Relaxed structures: Pm-3m ScAl3(110) on Pnma LaLuO3(100)

2 cells of ScAl3(110) on 1 of LaLuO3(100), with [1-10] along [001]; the film is strained by +1.7% and +0.1% in the plane and −0.2% along its normal. The learned potential PET-MAD placed the film on the substrate, for up to three pairs of terminations. DFT then relaxed up to 6 Å on each side of the interface, with the rest of the substrate held and the rest of the film rigid, and the same atoms of each slab alone.

The interface (24 Al, 14 La, 14 Lu, 42 O and 8 Sc atoms), relaxed in r2SCAN+rVV10:
102
Lattice="5.7778 0 0 0 8.2952 0 0 0 44.8" pbc="T T F"
O 3.693 0.135 6.537
O 3.691 4.013 6.538
O 0.62 2.074 7.082
La 2.971 6.224 7.181
Lu 5.632 0.097 7.435
Lu 5.629 4.053 7.434
La 2.863 2.075 7.54
O 5.24 6.221 7.59
O 1.671 4.697 8.575
O 1.673 7.745 8.575
O 4.712 0.478 9.259
O 4.71 3.668 9.258
O 2.211 2.074 10.042
La 0.128 6.221 10.028
Lu 2.869 0.005 10.34
Lu 2.869 4.143 10.341
O 3.552 6.222 10.595
La 5.707 2.074 10.7
O 1.131 4.659 11.547
O 1.131 7.784 11.547
O 4.02 0.511 12.176
O 4.02 3.636 12.176
O 0.673 2.074 13.069
La 2.809 6.221 13.062
Lu 0 0 13.351
Lu 0 4.148 13.351
La 2.969 2.074 13.64
O 5.105 6.221 13.632
O 1.758 4.659 14.526
O 1.758 7.784 14.526
O 4.647 0.511 15.154
O 4.647 3.636 15.154
O 2.216 2.074 16.047
La 0.08 6.221 16.04
Lu 2.889 0 16.329
Lu 2.889 4.148 16.329
La 5.698 2.074 16.618
O 3.562 6.221 16.61
O 1.131 4.659 17.504
O 1.131 7.784 17.504
O 4.02 0.511 18.132
O 4.02 3.636 18.132
O 0.673 2.074 19.025
La 2.809 6.221 19.018
Lu 0 0 19.307
Lu 0 4.148 19.307
La 2.969 2.074 19.596
O 5.105 6.221 19.588
O 1.758 4.659 20.482
O 1.758 7.784 20.482
O 4.641 0.503 21.103
O 4.642 3.645 21.103
O 2.237 2.074 22.022
La 0.051 6.221 22.035
Lu 2.887 0.003 22.269
Lu 2.887 4.144 22.269
La 5.701 2.074 22.561
O 3.505 6.221 22.554
O 1.111 4.592 23.418
O 1.111 7.85 23.418
O 4.016 0.504 24.106
O 4.017 3.643 24.105
O 0.586 2.073 24.928
La 2.903 6.221 24.965
O 5.16 6.221 25.124
Lu 0.033 4.202 25.207
Lu 0.033 8.24 25.207
La 2.859 2.073 25.467
O 1.932 4.357 26.217
O 1.932 8.085 26.216
Sc 1.878 4.255 28.175
Sc 1.878 8.187 28.175
Al 4.769 0.029 28.31
Al 4.769 4.119 28.31
Al 0.446 2.073 29.632
Al 3.312 2.073 29.594
Al 0.404 6.221 29.695
Al 3.356 6.221 29.67
Al 1.873 0 31.141
Al 1.873 4.147 31.141
Sc 4.76 0.015 31.178
Sc 4.76 4.132 31.178
Al 0.446 2.073 32.542
Al 3.303 2.073 32.544
Al 0.437 6.221 32.547
Al 3.309 6.221 32.546
Al 4.766 0.001 34.021
Sc 1.875 4.147 34.039
Al 4.766 4.148 34.021
Sc 1.875 8.294 34.039
Al 0.441 2.074 35.478
Al 3.309 2.074 35.48
Al 0.441 6.221 35.478
Al 3.309 6.221 35.48
Sc 4.763 0 36.864
Sc 4.763 4.147 36.864
Al 1.875 0.002 37.11
Al 1.875 4.149 37.11
Al 0.489 2.076 38.273
Al 3.261 2.077 38.271
Al 0.489 6.223 38.273
Al 3.261 6.225 38.271

The strained slab of Pm-3m ScAl3(110) alone (24 Al and 8 Sc atoms), relaxed in r2SCAN+rVV10:
32
Lattice="5.7778 0 0 0 8.2952 0 0 0 23.04" pbc="T T F"
Sc 1.885 4.146 6.518
Al 4.774 4.146 6.517
Sc 1.885 8.293 6.518
Al 4.774 8.294 6.517
Al 0.432 2.072 7.897
Al 3.338 2.072 7.897
Al 0.432 6.22 7.898
Al 3.338 6.22 7.898
Al 1.885 4.146 9.396
Sc 4.774 4.146 9.432
Al 1.885 8.293 9.396
Sc 4.774 8.293 9.432
Al 0.454 2.071 10.805
Al 3.316 2.071 10.805
Al 0.454 6.219 10.804
Al 3.316 6.219 10.805
Sc 1.884 4.144 12.294
Al 4.775 4.146 12.276
Sc 1.884 8.292 12.294
Al 4.775 8.294 12.276
Al 0.451 2.071 13.733
Al 3.319 2.071 13.735
Al 0.451 6.219 13.733
Al 3.319 6.219 13.735
Sc 4.773 4.145 15.119
Sc 4.773 8.293 15.119
Al 1.885 -0.001 15.365
Al 1.885 4.147 15.365
Al 0.499 2.074 16.528
Al 3.27 2.075 16.525
Al 0.499 6.221 16.528
Al 3.27 6.222 16.525

The interface (24 Al, 14 La, 14 Lu, 42 O and 8 Sc atoms), relaxed in r2SCAN+rVV10:
102
Lattice="5.7778 0 0 0 8.2952 0 0 0 44.8" pbc="T T F"
O 3.693 0.135 6.595
O 3.691 4.013 6.595
O 0.62 2.074 7.14
La 2.971 6.224 7.238
Lu 5.632 0.097 7.493
Lu 5.629 4.053 7.491
La 2.863 2.075 7.598
O 5.24 6.221 7.647
O 1.671 4.697 8.633
O 1.673 7.745 8.632
O 4.712 0.478 9.316
O 4.71 3.668 9.316
O 2.211 2.074 10.099
La 0.128 6.221 10.085
Lu 2.869 0.005 10.397
Lu 2.869 4.143 10.398
O 3.552 6.222 10.653
La 5.707 2.074 10.758
O 1.131 4.659 11.605
O 1.131 7.784 11.605
O 4.02 0.511 12.233
O 4.02 3.636 12.233
O 0.673 2.074 13.126
La 2.809 6.221 13.119
Lu 0 0 13.408
Lu 0 4.148 13.408
La 2.969 2.074 13.697
O 5.105 6.221 13.689
O 1.758 4.659 14.583
O 1.758 7.784 14.583
O 4.647 0.511 15.211
O 4.647 3.636 15.211
O 2.216 2.074 16.105
La 0.08 6.221 16.097
Lu 2.889 0 16.386
Lu 2.889 4.148 16.386
La 5.698 2.074 16.675
O 3.562 6.221 16.668
O 1.131 4.659 17.561
O 1.131 7.784 17.561
O 4.02 0.511 18.189
O 4.02 3.636 18.189
O 0.673 2.074 19.082
La 2.809 6.221 19.075
Lu 0 0 19.364
Lu 0 4.148 19.364
O 5.105 6.221 19.646
La 2.969 2.074 19.653
O 1.758 4.659 20.539
O 1.758 7.784 20.539
O 4.645 0.499 21.167
O 4.645 3.648 21.167
O 2.231 2.073 22.057
La 0.056 6.221 22.067
Lu 2.889 0.011 22.338
Lu 2.889 4.135 22.338
La 5.704 2.073 22.619
O 3.506 6.221 22.622
O 1.102 4.594 23.466
O 1.102 7.847 23.465
O 4.008 0.512 24.181
O 4.008 3.633 24.181
O 0.618 2.072 24.995
La 2.914 6.219 25.021
Lu 0.042 4.194 25.243
O 5.165 6.22 25.221
Lu 0.042 8.246 25.242
La 2.875 2.072 25.639
O 1.93 4.375 26.274
O 1.929 8.063 26.273
Al 1.819 4.271 28.056
Al 1.819 8.164 28.055
Al 4.64 4.151 28.259
Al 4.641 8.281 28.259
Al 3.192 2.069 29.292
Al 3.208 6.217 29.391
Sc 0.345 2.069 29.535
Sc 0.32 6.216 29.636
Al 1.765 0.001 30.972
Al 4.647 0.01 30.97
Al 1.765 4.136 30.973
Al 4.647 4.127 30.97
Al 0.291 2.068 32.389
Sc 3.182 2.069 32.387
Al 0.297 6.216 32.423
Sc 3.19 6.216 32.391
Al 1.753 4.142 33.878
Al 4.628 4.143 33.878
Al 1.753 8.289 33.878
Al 4.628 8.29 33.878
Sc 0.299 2.068 35.251
Al 3.19 2.071 35.319
Sc 0.299 6.216 35.251
Al 3.19 6.219 35.319
Al 1.733 4.144 36.81
Al 4.651 4.144 36.811
Al 1.733 8.292 36.81
Al 4.651 8.291 36.811
Al 0.304 2.071 38.164
Sc 3.19 2.071 38.197
Al 0.304 6.218 38.164
Sc 3.19 6.218 38.197

The strained slab of Pm-3m ScAl3(110) alone (24 Al and 8 Sc atoms), relaxed in r2SCAN+rVV10:
32
Lattice="5.7778 0 0 0 8.2952 0 0 0 23.04" pbc="T T F"
Al 1.811 4.14 6.514
Al 4.6 4.139 6.514
Al 1.811 8.287 6.514
Al 4.6 8.287 6.514
Al 3.206 2.066 7.673
Al 3.205 6.213 7.672
Sc 0.317 2.065 7.902
Sc 0.317 6.213 7.902
Al 1.776 4.139 9.296
Al 4.636 4.139 9.296
Al 1.776 8.287 9.296
Al 4.636 8.287 9.296
Al 0.318 2.065 10.731
Sc 3.207 2.065 10.742
Al 0.317 6.212 10.731
Sc 3.207 6.213 10.742
Al 1.77 4.138 12.21
Al 4.644 4.139 12.211
Al 1.77 8.285 12.21
Al 4.644 8.286 12.211
Sc 0.315 2.065 13.583
Sc 0.315 6.212 13.583
Al 3.207 2.068 13.651
Al 3.207 6.215 13.651
Al 1.75 4.141 15.142
Al 4.668 4.14 15.143
Al 1.75 8.288 15.142
Al 4.668 8.287 15.143
Al 0.32 2.067 16.496
Sc 3.206 2.067 16.529
Al 0.32 6.215 16.496
Sc 3.206 6.214 16.529
